Relaxed structures: Fm-3m Au(111) on P6422 TaSi2(10-11)

15 cells of Au(111) on 3 of TaSi2(10-11), with [13-4] along [1-10-1]; the film is strained by +2.5% and −1.6% in the plane and −0.7% along its normal. The learned potential PET-MAD placed the film on the substrate, for up to three pairs of terminations. DFT then relaxed up to 6 Å on each side of the interface, with the rest of the substrate held and the rest of the film rigid, and the same atoms of each slab alone.

The interface (Au75Si72Ta36), relaxed in r2SCAN+rVV10:
183
Lattice="-7.1508 -7.7447 0 7.1508 -7.7447 0 0 0 38.4" pbc="T T F"
Si 1.222 -12.018 7.04
Si -5.982 -6.741 7.027
Si -1.215 -6.741 7.027
Si 3.552 -6.741 7.027
Si -1.161 -4.273 7.04
Si 3.606 -4.273 7.04
Si -2.397 -9.13 7.604
Si 2.37 -9.13 7.604
Si -0.013 -1.385 7.604
Si -1.146 -13.997 8.053
Ta -1.18 -11.398 8.137
Ta 3.588 -11.398 8.137
Si -3.53 -6.252 8.053
Si 1.237 -6.252 8.053
Ta 1.204 -3.653 8.137
Ta -4.798 -8.425 8.707
Ta -0.03 -8.425 8.707
Ta 4.737 -8.425 8.707
Si -3.546 -10.652 9.281
Si 1.221 -10.652 9.281
Si -1.162 -2.908 9.281
Ta 1.18 -13.241 9.386
Ta -1.203 -5.497 9.386
Ta 3.564 -5.496 9.386
Si -2.418 -7.753 9.774
Si 2.349 -7.753 9.774
Si 7.116 -7.753 9.774
Si -1.269 -9.953 10.412
Si 3.498 -9.953 10.412
Si 1.114 -2.208 10.412
Si -1.255 -12.505 10.461
Si -3.638 -4.761 10.461
Si 1.129 -4.76 10.461
Si -4.757 -6.973 11.077
Si 0.01 -6.973 11.077
Si 4.777 -6.973 11.077
Si 1.247 -11.784 11.597
Ta -3.582 -9.19 11.618
Ta 1.185 -9.19 11.618
Si -1.136 -4.04 11.597
Si 3.631 -4.04 11.597
Ta -1.198 -1.445 11.618
Ta 0 -13.994 12.181
Ta -2.384 -6.25 12.181
Ta 2.384 -6.25 12.181
Ta -1.192 -11.046 12.764
Ta 3.575 -11.046 12.764
Si -5.901 -8.447 12.792
Si -1.134 -8.447 12.792
Si 3.633 -8.447 12.792
Ta 1.192 -3.301 12.764
Si -4.767 -5.551 13.29
Si 0 -5.551 13.29
Si 4.767 -5.551 13.29
Si -3.633 -7.748 13.9
Si 1.134 -7.748 13.9
Si 5.902 -7.748 13.9
Si -3.633 -10.295 13.956
Si 1.134 -10.295 13.956
Si -1.249 -2.55 13.956
Si 0 -12.492 14.566
Si -2.384 -4.747 14.566
Si 2.384 -4.747 14.566
Si -1.135 -9.6 15.067
Si 3.637 -9.601 15.07
Ta -5.954 -7.003 15.088
Ta -1.185 -6.997 15.082
Ta 3.576 -6.995 15.069
Si 1.257 -1.858 15.077
Ta -2.382 -11.798 15.675
Ta 2.384 -11.805 15.661
Ta 0 -4.052 15.679
Si -1.133 -14.008 16.297
Ta -3.576 -8.865 16.285
Ta 1.186 -8.858 16.29
Ta 5.967 -8.875 16.295
Si -3.517 -6.262 16.306
Si 1.246 -6.244 16.309
Si -0.006 -11.122 16.782
Si -2.401 -3.379 16.781
Si 2.368 -3.368 16.811
Si 1.13 -13.3 17.371
Si -6.001 -8.107 17.448
Si -1.254 -8.081 17.414
Si 3.524 -8.088 17.396
Si -1.255 -5.545 17.383
Si 3.514 -5.542 17.353
Si -2.367 -10.312 18.116
Si 2.403 -10.313 18.126
Si 0.02 -2.583 18.147
Ta -1.221 -12.571 18.564
Si 6.069 -7.381 18.632
Si 1.295 -7.343 18.623
Ta -3.613 -4.824 18.564
Ta 1.195 -4.817 18.631
Si -3.485 -7.389 18.66
Ta 4.759 -9.56 19.09
Ta 0.009 -9.527 19.076
Ta -4.773 -9.561 19.203
Ta 3.695 -6.628 19.613
Si 1.096 -11.793 19.743
Ta -1.099 -6.661 19.669
Ta -5.867 -6.633 19.683
Si -1.347 -4.094 19.774
Si 3.537 -4.07 19.768
Si 2.447 -8.865 20.143
Si -2.284 -8.936 20.181
Si 0.006 -1.209 20.215
Au -3.329 -5.388 21.379
Au -1.799 -12.884 21.46
Au -0.375 -10.34 21.813
Au 0.91 -7.77 21.767
Au 2.45 -5.354 21.816
Au -1.753 -2.578 21.83
Au 2.553 -10.558 21.898
Au -3.261 -10.416 21.878
Au -4.697 -7.856 21.937
Au -0.337 -5.113 21.861
Au 1.124 -2.667 21.86
Au 1.043 -12.877 22.032
Au 3.919 -7.93 22.031
Au 6.718 -7.502 22.087
Au -1.859 -7.658 22.216
Au -1.791 -11.272 24.189
Au -4.581 -6.093 24.236
Au 1.075 -6.123 24.241
Au 3.959 -6.08 24.212
Au -3.2 -3.524 24.243
Au -0.327 -3.476 24.246
Au 1.073 -11.22 24.312
Au -6.09 -8.665 24.323
Au -0.36 -8.689 24.328
Au 2.474 -8.682 24.313
Au 5.359 -8.694 24.328
Au -1.769 -5.976 24.331
Au 2.497 -3.572 24.25
Au -0.37 -13.755 24.374
Au -3.26 -8.735 24.353
Au -0.352 -12.146 26.642
Au 2.508 -12.146 26.642
Au -4.643 -9.564 26.642
Au -1.782 -9.564 26.642
Au 1.078 -9.564 26.642
Au 3.938 -9.564 26.642
Au -6.073 -6.983 26.642
Au -3.213 -6.982 26.642
Au -0.352 -6.982 26.642
Au 2.508 -6.982 26.642
Au 5.368 -6.982 26.642
Au -1.782 -4.401 26.642
Au 1.078 -4.401 26.642
Au 3.938 -4.401 26.642
Au -0.352 -1.819 26.642
Au -1.782 -13.022 28.995
Au 1.078 -13.022 28.995
Au -3.212 -10.44 28.995
Au -0.352 -10.44 28.995
Au 2.509 -10.44 28.995
Au -4.642 -7.859 28.995
Au -1.782 -7.859 28.995
Au 1.078 -7.859 28.995
Au 3.939 -7.859 28.995
Au 6.799 -7.859 28.995
Au -3.212 -5.277 28.995
Au -0.352 -5.277 28.995
Au 2.509 -5.277 28.995
Au -1.782 -2.696 28.995
Au 1.078 -2.696 28.995
Au -0.35 -13.892 31.403
Au -1.78 -11.311 31.403
Au 1.08 -11.311 31.403
Au -6.071 -8.729 31.403
Au -3.21 -8.729 31.403
Au -0.35 -8.729 31.403
Au 2.51 -8.729 31.403
Au 5.371 -8.729 31.403
Au -4.641 -6.148 31.403
Au -1.78 -6.148 31.403
Au 1.08 -6.148 31.403
Au 3.94 -6.148 31.403
Au -3.21 -3.566 31.403
Au -0.35 -3.566 31.403
Au 2.51 -3.566 31.403

The strained slab of Fm-3m Au(111) alone (Au75), relaxed in r2SCAN+rVV10:
75
Lattice="-7.1508 -7.7447 0 7.1508 -7.7447 0 0 0 23.04" pbc="T T F"
Au -1.764 -12.909 6.815
Au 1.096 -12.909 6.815
Au -3.194 -10.332 6.815
Au -0.334 -10.326 6.814
Au 2.526 -10.331 6.813
Au -4.624 -7.75 6.816
Au -1.764 -7.746 6.814
Au 1.097 -7.748 6.813
Au 3.958 -7.749 6.813
Au 6.818 -7.745 6.815
Au -3.194 -5.165 6.815
Au -0.334 -5.163 6.814
Au 2.526 -5.169 6.814
Au -1.764 -2.582 6.813
Au 1.096 -2.585 6.815
Au -0.337 -13.821 9.195
Au -1.766 -11.239 9.195
Au 1.094 -11.238 9.195
Au -6.057 -8.659 9.195
Au -3.196 -8.658 9.195
Au -0.336 -8.657 9.195
Au 2.524 -8.657 9.194
Au 5.384 -8.657 9.195
Au -4.627 -6.076 9.194
Au -1.767 -6.076 9.194
Au 1.093 -6.076 9.194
Au 3.954 -6.077 9.195
Au -3.197 -3.493 9.195
Au -0.337 -3.494 9.195
Au 2.524 -3.496 9.194
Au -0.338 -12.15 11.526
Au 2.523 -12.15 11.526
Au -4.628 -9.568 11.526
Au -1.768 -9.568 11.526
Au 1.092 -9.568 11.526
Au 3.953 -9.568 11.526
Au -6.059 -6.987 11.526
Au -3.198 -6.987 11.526
Au -0.338 -6.987 11.526
Au 2.523 -6.987 11.526
Au 5.383 -6.987 11.526
Au -1.768 -4.405 11.526
Au 1.092 -4.405 11.526
Au 3.953 -4.405 11.526
Au -0.338 -1.824 11.526
Au -1.767 -13.026 13.879
Au 1.093 -13.026 13.879
Au -3.197 -10.445 13.879
Au -0.337 -10.445 13.879
Au 2.523 -10.445 13.879
Au -4.628 -7.863 13.879
Au -1.767 -7.863 13.879
Au 1.093 -7.863 13.879
Au 3.953 -7.863 13.879
Au 6.814 -7.863 13.879
Au -3.197 -5.282 13.879
Au -0.337 -5.282 13.879
Au 2.523 -5.282 13.879
Au -1.767 -2.7 13.879
Au 1.093 -2.7 13.879
Au -0.336 -13.897 16.287
Au -1.766 -11.315 16.287
Au 1.095 -11.315 16.287
Au -6.056 -8.734 16.287
Au -3.196 -8.734 16.287
Au -0.336 -8.734 16.287
Au 2.525 -8.734 16.287
Au 5.385 -8.734 16.287
Au -4.626 -6.152 16.287
Au -1.766 -6.152 16.287
Au 1.095 -6.152 16.287
Au 3.955 -6.152 16.287
Au -3.196 -3.571 16.287
Au -0.336 -3.571 16.287
Au 2.525 -3.571 16.287

The interface (Au75Si72Ta36), relaxed in r2SCAN+rVV10:
183
Lattice="-7.1508 -7.7447 0 7.1508 -7.7447 0 0 0 38.4" pbc="T T F"
Si -3.571 -11.084 6.874
Si 1.196 -11.084 6.874
Si -1.188 -3.34 6.874
Si -2.378 -8.962 7.249
Si 2.389 -8.962 7.249
Si 0.005 -1.218 7.249
Si -1.272 -13.94 7.869
Ta -1.166 -11.361 7.901
Ta 3.602 -11.361 7.901
Si -3.656 -6.195 7.869
Si 1.112 -6.195 7.869
Ta 1.218 -3.616 7.901
Ta -4.783 -8.485 8.399
Ta -0.016 -8.485 8.399
Ta 4.751 -8.485 8.399
Ta 1.166 -13.196 9.004
Ta -1.218 -5.452 9.004
Ta 3.55 -5.452 9.004
Si -3.498 -10.63 9.191
Si 1.27 -10.63 9.191
Si -1.114 -2.886 9.191
Si -0.005 -15.471 9.444
Si -2.388 -7.727 9.444
Si 2.379 -7.727 9.444
Si -1.25 -9.924 10.141
Si 3.518 -9.924 10.141
Si 1.134 -2.179 10.141
Si -1.254 -12.496 10.184
Si -3.637 -4.752 10.184
Si 1.13 -4.752 10.184
Si -4.784 -6.94 10.765
Si -0.017 -6.94 10.765
Si 4.75 -6.94 10.765
Si 1.247 -11.803 11.335
Ta -3.567 -9.159 11.317
Ta 1.2 -9.159 11.317
Si -1.137 -4.058 11.335
Si 3.631 -4.058 11.335
Ta -1.183 -1.414 11.317
Ta -0.002 -13.99 11.894
Ta -2.386 -6.245 11.894
Ta 2.381 -6.245 11.894
Ta -1.192 -11.046 12.465
Ta 3.575 -11.046 12.465
Si -5.901 -8.447 12.493
Si -1.134 -8.447 12.493
Si 3.633 -8.447 12.493
Ta 1.192 -3.301 12.465
Si -4.767 -5.551 12.991
Si 0 -5.551 12.991
Si 4.767 -5.551 12.991
Si -3.633 -7.748 13.602
Si 1.134 -7.748 13.602
Si 5.902 -7.748 13.602
Si -3.633 -10.295 13.658
Si 1.134 -10.295 13.658
Si -1.249 -2.55 13.658
Si 0 -12.492 14.268
Si -2.384 -4.747 14.268
Si 2.384 -4.747 14.268
Si -1.134 -9.596 14.766
Si 3.633 -9.596 14.766
Ta -5.959 -6.997 14.794
Ta -1.192 -6.997 14.794
Ta 3.575 -6.997 14.794
Si 1.249 -1.852 14.766
Ta -2.393 -11.781 15.379
Ta 2.39 -11.794 15.372
Ta -0.005 -4.052 15.39
Si -1.15 -14.005 15.968
Ta -3.57 -8.865 15.985
Ta 1.201 -8.852 15.973
Ta 5.961 -8.868 15.992
Si -3.521 -6.256 15.991
Si 1.242 -6.245 16.006
Si 0.009 -11.071 16.471
Si -2.39 -3.357 16.495
Si 2.365 -3.347 16.501
Si 1.104 -13.279 17.043
Si -1.267 -5.544 17.11
Si 3.498 -5.533 17.089
Si -6.023 -8.082 17.15
Si -1.238 -8.092 17.166
Si 3.532 -8.074 17.151
Si 2.39 -10.305 17.809
Si -2.397 -10.291 17.852
Si -0.002 -2.574 17.88
Ta -1.212 -12.528 18.166
Ta -3.631 -4.836 18.241
Si -3.51 -7.434 18.283
Si 1.274 -7.413 18.291
Si 6.013 -7.358 18.302
Ta 1.165 -4.827 18.275
Ta 4.752 -9.576 18.827
Ta -4.807 -9.583 18.858
Ta -0.028 -9.571 18.91
Si 1.143 -11.768 19.396
Ta -5.92 -6.552 19.369
Ta 3.659 -6.593 19.427
Si 3.467 -4.067 19.441
Ta -1.126 -6.618 19.462
Si -1.342 -4.073 19.458
Si 2.477 -8.885 19.927
Si 0.007 -1.081 19.925
Si -2.35 -8.929 20.038
Si -3.598 -6.235 20.517
Si -1.098 -12.973 20.578
Si 1.276 -6.246 20.615
Au -3.931 -10.278 21.526
Au 1.72 -10.506 21.584
Au -1.108 -10.599 21.684
Au 4.551 -10.003 21.742
Au 0.231 -8.137 21.716
Au 5.884 -7.518 21.697
Au -5.207 -7.855 21.804
Au -1.067 -4.792 21.86
Au 0.685 -13.141 22.13
Au 3.019 -7.599 22.092
Au 0.23 -2.263 22.066
Au -2.357 -7.475 22.17
Au 4.296 -5.126 22.151
Au -3.76 -4.76 22.383
Au 1.606 -4.68 22.358
Au 0.321 -11.059 24.243
Au -2.568 -10.994 24.291
Au -3.952 -8.435 24.316
Au 4.645 -8.389 24.332
Au -1.124 -13.566 24.397
Au -1.09 -8.554 24.382
Au 1.671 -8.44 24.365
Au 0.264 -5.914 24.423
Au -1.146 -3.248 24.384
Au 0.32 -0.563 24.352
Au 3.148 -10.818 24.466
Au -5.334 -5.853 24.537
Au -2.472 -5.877 24.519
Au 3.121 -5.877 24.533
Au 1.738 -3.091 24.512
Au 0.321 -14.46 26.773
Au -1.109 -11.878 26.773
Au 1.751 -11.878 26.773
Au -5.4 -9.296 26.773
Au -2.54 -9.296 26.773
Au 0.321 -9.296 26.773
Au 3.181 -9.296 26.773
Au -3.97 -6.715 26.773
Au -1.109 -6.715 26.773
Au 1.751 -6.715 26.773
Au 4.611 -6.715 26.773
Au -2.54 -4.133 26.773
Au 0.321 -4.133 26.773
Au 3.181 -4.133 26.773
Au -1.109 -1.552 26.773
Au 0.321 -12.754 29.126
Au -3.969 -10.173 29.126
Au -1.109 -10.173 29.126
Au 1.751 -10.173 29.126
Au 4.612 -10.173 29.126
Au -5.399 -7.591 29.126
Au -2.539 -7.591 29.126
Au 0.321 -7.591 29.126
Au 3.182 -7.591 29.126
Au 6.042 -7.591 29.126
Au -3.969 -5.01 29.126
Au -1.109 -5.01 29.126
Au 1.751 -5.01 29.126
Au 4.612 -5.01 29.126
Au 0.321 -2.428 29.126
Au -1.107 -13.625 31.534
Au -2.538 -11.043 31.534
Au 0.323 -11.043 31.534
Au 3.183 -11.043 31.534
Au -3.968 -8.462 31.534
Au -1.107 -8.462 31.534
Au 1.753 -8.462 31.534
Au 4.613 -8.462 31.534
Au -5.398 -5.88 31.534
Au -2.538 -5.88 31.534
Au 0.323 -5.88 31.534
Au 3.183 -5.88 31.534
Au -1.107 -3.299 31.534
Au 1.753 -3.299 31.534
Au 0.323 -0.717 31.534

The interface (Au75Si72Ta36), relaxed in r2SCAN+rVV10:
183
Lattice="-7.1508 -7.7447 0 7.1508 -7.7447 0 0 0 38.4" pbc="T T F"
Si 0.037 -11.385 6.987
Si -2.347 -3.641 6.987
Si 2.42 -3.641 6.987
Si -6.046 -8.401 7.501
Si -1.279 -8.401 7.501
Si 3.488 -8.401 7.501
Ta 1.237 -13.605 7.623
Ta -1.147 -5.861 7.623
Ta 3.62 -5.861 7.623
Ta -2.388 -10.668 8.097
Ta 2.379 -10.667 8.097
Ta -0.004 -2.923 8.097
Si -1.134 -12.874 8.506
Si -3.518 -5.129 8.506
Si 1.25 -5.129 8.506
Ta -3.588 -7.679 8.678
Ta 1.18 -7.679 8.678
Ta 5.947 -7.679 8.678
Si -4.776 -9.952 9.044
Si -0.009 -9.952 9.044
Si 4.758 -9.952 9.044
Si 1.12 -12.142 9.799
Si -1.263 -4.397 9.799
Si 3.504 -4.397 9.799
Si -6.011 -6.967 9.857
Si -1.244 -6.967 9.857
Si 3.524 -6.967 9.857
Si -2.394 -9.156 10.426
Si 2.373 -9.156 10.426
Si -0.011 -1.412 10.426
Si -1.136 -13.975 10.928
Ta -1.194 -11.375 10.932
Ta 3.573 -11.375 10.932
Si -3.52 -6.23 10.928
Si 1.247 -6.23 10.928
Ta 1.19 -3.63 10.932
Ta -4.764 -8.447 11.538
Ta 0.003 -8.447 11.538
Ta 4.771 -8.447 11.538
Ta 1.194 -13.243 12.13
Si -3.525 -10.649 12.133
Si 1.242 -10.649 12.133
Ta -1.189 -5.498 12.13
Ta 3.578 -5.498 12.13
Si -1.142 -2.905 12.133
Si -2.384 -7.752 12.617
Si 2.384 -7.752 12.617
Si 0 -0.008 12.617
Si -1.249 -9.949 13.228
Si 3.518 -9.949 13.228
Si 1.134 -2.205 13.228
Si -1.249 -12.495 13.284
Si -3.633 -4.751 13.284
Si 1.134 -4.751 13.284
Si -4.767 -6.948 13.894
Si 0 -6.948 13.894
Si 4.767 -6.948 13.894
Si 1.249 -11.797 14.392
Ta -3.575 -9.198 14.42
Ta 1.192 -9.198 14.42
Si -1.134 -4.053 14.392
Si 3.633 -4.053 14.392
Ta -1.192 -1.453 14.42
Ta -0.004 -13.999 15.008
Ta -2.383 -6.255 15.001
Ta 2.386 -6.254 14.999
Ta -1.199 -11.057 15.601
Ta 3.563 -11.044 15.61
Si -1.137 -8.454 15.62
Si -5.904 -8.445 15.627
Si 3.639 -8.445 15.636
Ta 1.185 -3.301 15.606
Si 4.772 -5.562 16.122
Si -4.769 -5.549 16.113
Si 0.009 -5.546 16.1
Si -3.65 -7.751 16.712
Si 1.122 -7.738 16.709
Si -3.628 -10.286 16.781
Si 1.122 -10.284 16.784
Si 5.903 -7.743 16.762
Si -1.259 -2.527 16.795
Si -0.013 -12.489 17.427
Si 2.381 -4.752 17.395
Si -2.39 -4.746 17.392
Ta -5.959 -6.986 17.928
Ta -1.187 -6.975 17.884
Si -1.144 -9.59 17.959
Si 3.609 -9.585 17.973
Ta 3.587 -7 17.953
Si 1.242 -1.838 17.971
Ta -2.384 -11.827 18.456
Ta 2.371 -11.817 18.458
Ta -0.011 -4.059 18.455
Ta -3.509 -8.825 19.047
Ta 1.209 -8.827 19.024
Si -3.533 -6.307 18.995
Si 1.227 -6.289 18.997
Ta 6.002 -8.843 19.117
Si -1.114 -14.051 19.162
Si -2.354 -3.354 19.541
Si 2.479 -3.301 19.547
Si 0.016 -11.053 19.621
Si 1.145 -13.343 20.198
Si -5.736 -8.173 20.249
Si -1.091 -8.113 20.203
Si -1.153 -5.618 20.233
Si 3.524 -5.556 20.191
Si 3.61 -8.095 20.318
Au -3.598 -4.931 21.094
Au 1.263 -4.764 21.08
Au -1.431 -12.463 21.192
Au 0.317 -2.088 21.62
Au 4.548 -9.933 21.762
Au 1.848 -9.057 21.786
Au -3.034 -7.781 21.836
Au -3.977 -10.439 21.892
Au 5.907 -7.461 21.895
Au -1.101 -9.826 22.004
Au 1.141 -11.656 22.132
Au -0.022 -7.035 22.208
Au -5.616 -6.821 22.297
Au 3.194 -6.567 22.333
Au -1.174 -4.461 22.41
Au -1.364 -13.039 24.044
Au 2.975 -10.493 24.155
Au 1.477 -2.715 24.22
Au -2.728 -10.479 24.373
Au -4.215 -7.968 24.415
Au -1.405 -7.888 24.438
Au 1.567 -7.902 24.405
Au 4.403 -7.906 24.429
Au -2.888 -5.362 24.36
Au -1.36 -2.665 24.449
Au 0.069 -0.158 24.414
Au 1.456 -13.015 24.544
Au 0.113 -10.435 24.473
Au 0.217 -5.333 24.528
Au 3.009 -5.135 24.524
Au 0.091 -13.937 26.77
Au -1.34 -11.356 26.77
Au 1.521 -11.356 26.77
Au -5.63 -8.774 26.77
Au -2.77 -8.774 26.77
Au 0.091 -8.774 26.77
Au 2.951 -8.774 26.77
Au 5.811 -8.774 26.77
Au -4.2 -6.193 26.77
Au -1.34 -6.193 26.77
Au 1.521 -6.193 26.77
Au 4.381 -6.193 26.77
Au -2.77 -3.611 26.77
Au 0.091 -3.611 26.77
Au 2.951 -3.611 26.77
Au -2.769 -12.232 29.123
Au 0.091 -12.232 29.123
Au 2.952 -12.232 29.123
Au -4.199 -9.65 29.123
Au -1.339 -9.65 29.123
Au 1.521 -9.65 29.123
Au 4.382 -9.65 29.123
Au -5.629 -7.069 29.123
Au -2.769 -7.069 29.123
Au 0.091 -7.069 29.123
Au 2.952 -7.069 29.123
Au 5.812 -7.069 29.123
Au -1.339 -4.487 29.123
Au 1.521 -4.487 29.123
Au 0.091 -1.906 29.123
Au -1.337 -13.103 31.531
Au 1.523 -13.103 31.531
Au -2.768 -10.521 31.531
Au 0.093 -10.521 31.531
Au 2.953 -10.521 31.531
Au -4.198 -7.939 31.531
Au -1.337 -7.939 31.531
Au 1.523 -7.939 31.531
Au 4.383 -7.939 31.531
Au -2.768 -5.358 31.531
Au 0.093 -5.358 31.531
Au 2.953 -5.358 31.531
Au -1.337 -2.776 31.531
Au 1.523 -2.776 31.531
Au 0.093 -0.195 31.531
